Relaxed crystal structures

Ti2GeSi3 (Pmmn), relaxed in r2SCAN:
{"group": "Pmmn", "origin": 2, "cell": {"a": 3.553, "b": 3.582, "c": 13.816}, "sites": [["Ti", "2a", 0.25, 0.25, 0.1443], ["Ti", "2b", 0.25, 0.75, 0.3567], ["Ge", "2a", 0.25, 0.25, 0.8074], ["Si", "2a", 0.25, 0.25, 0.4999], ["Si", "2b", 0.25, 0.75, 0], ["Si", "2b", 0.25, 0.75, 0.6856]]}

Ti3WAl2Si6 (Cm), relaxed in r2SCAN:
{"group": "Cm", "cell": {"a": 7.135, "b": 7.198, "c": 6.913, "beta": 104.93}, "sites": [["W", "2a", 0.051, 0, 0.204], ["Ti", "2a", 0.5504, 0, 0.1975], ["Ti", "4b", 0.4533, 0.251, 0.8092], ["Al", "4b", 0.1263, 0.2519, 0.503], ["Si", "2a", 0.3763, 0, 0.5029], ["Si", "2a", 0.8769, 0, 0.5035], ["Si", "4b", 0.2806, 0.2493, 0.1197], ["Si", "2a", 0.2202, 0, 0.8712], ["Si", "2a", 0.7184, 0, 0.876]]}

TiMoGa2Ge2 (F222), relaxed in r2SCAN:
{"group": "F222", "cell": {"a": 8.497, "b": 4.974, "c": 8.771}, "sites": [["Ti", "4a", 0, 0, 0], ["Mo", "4c", 0.25, 0.25, 0.25], ["Ga", "8e", 0.3317, 0, 0], ["Ge", "8j", 0.5818, 0.25, 0.25]]}

TiMoGa2Ge2 (P-1), relaxed in r2SCAN:
{"group": "P-1", "cell": {"a": 5.056, "b": 4.89, "c": 7.891, "alpha": 81.72, "beta": 80.24, "gamma": 75.56}, "sites": [["Ti", "2i", 0.9329, 0.9368, 0.8099], ["Mo", "2i", 0.4383, 0.4316, 0.3138], ["Ga", "2i", 0.7695, 0.4407, 0.9804], ["Ga", "2i", 0.1038, 0.4351, 0.6471], ["Ge", "2i", 0.2738, 0.9274, 0.477], ["Ge", "2i", 0.6109, 0.9437, 0.1436]]}

TiMoGa2Ge2 (P1), relaxed in r2SCAN:
{"group": "P1", "cell": {"a": 5.046, "b": 4.917, "c": 7.86, "alpha": 81.68, "beta": 80.02, "gamma": 75.61}, "sites": [["Ti", "1a", 0.9375, 0.9375, 0.8125], ["Ti", "1a", 0.0618, 0.0677, 0.1887], ["Mo", "1a", 0.4298, 0.4405, 0.313], ["Mo", "1a", 0.5625, 0.5699, 0.691], ["Ga", "1a", 0.7697, 0.4396, 0.9824], ["Ga", "1a", 0.2735, 0.9388, 0.4782], ["Ga", "1a", 0.8859, 0.5719, 0.3554], ["Ga", "1a", 0.3937, 0.0672, 0.8547], ["Ge", "1a", 0.1086, 0.4402, 0.6425], ["Ge", "1a", 0.5996, 0.9531, 0.1479], ["Ge", "1a", 0.2316, 0.5727, 0.0192], ["Ge", "1a", 0.722, 0.076, 0.5251]]}

Ti3NbMo2Ga5Ge7 (C2), relaxed in OFR2:
{"group": "C2", "cell": {"a": 13.299, "b": 8.495, "c": 5.028, "beta": 102}, "sites": [["Nb", "2a", 0, -0.0056, 0], ["Ti", "4c", 0.1639, 0.4915, 0.3306], ["Ti", "2b", 0, 0.75, 0.5], ["Mo", "4c", 0.8365, 0.2512, 0.159], ["Ga", "4c", 0.1678, 0.8285, 0.3295], ["Ga", "2b", 0, 0.0854, 0.5], ["Ga", "4c", 0.8325, 0.5817, 0.1678], ["Ge", "2a", 0, 0.3312, 0], ["Ge", "2a", 0, 0.6667, 0], ["Ge", "4c", 0.1698, 0.1566, 0.345], ["Ge", "2b", 0, 0.4173, 0.5], ["Ge", "4c", 0.8294, 0.9199, 0.1645]]}
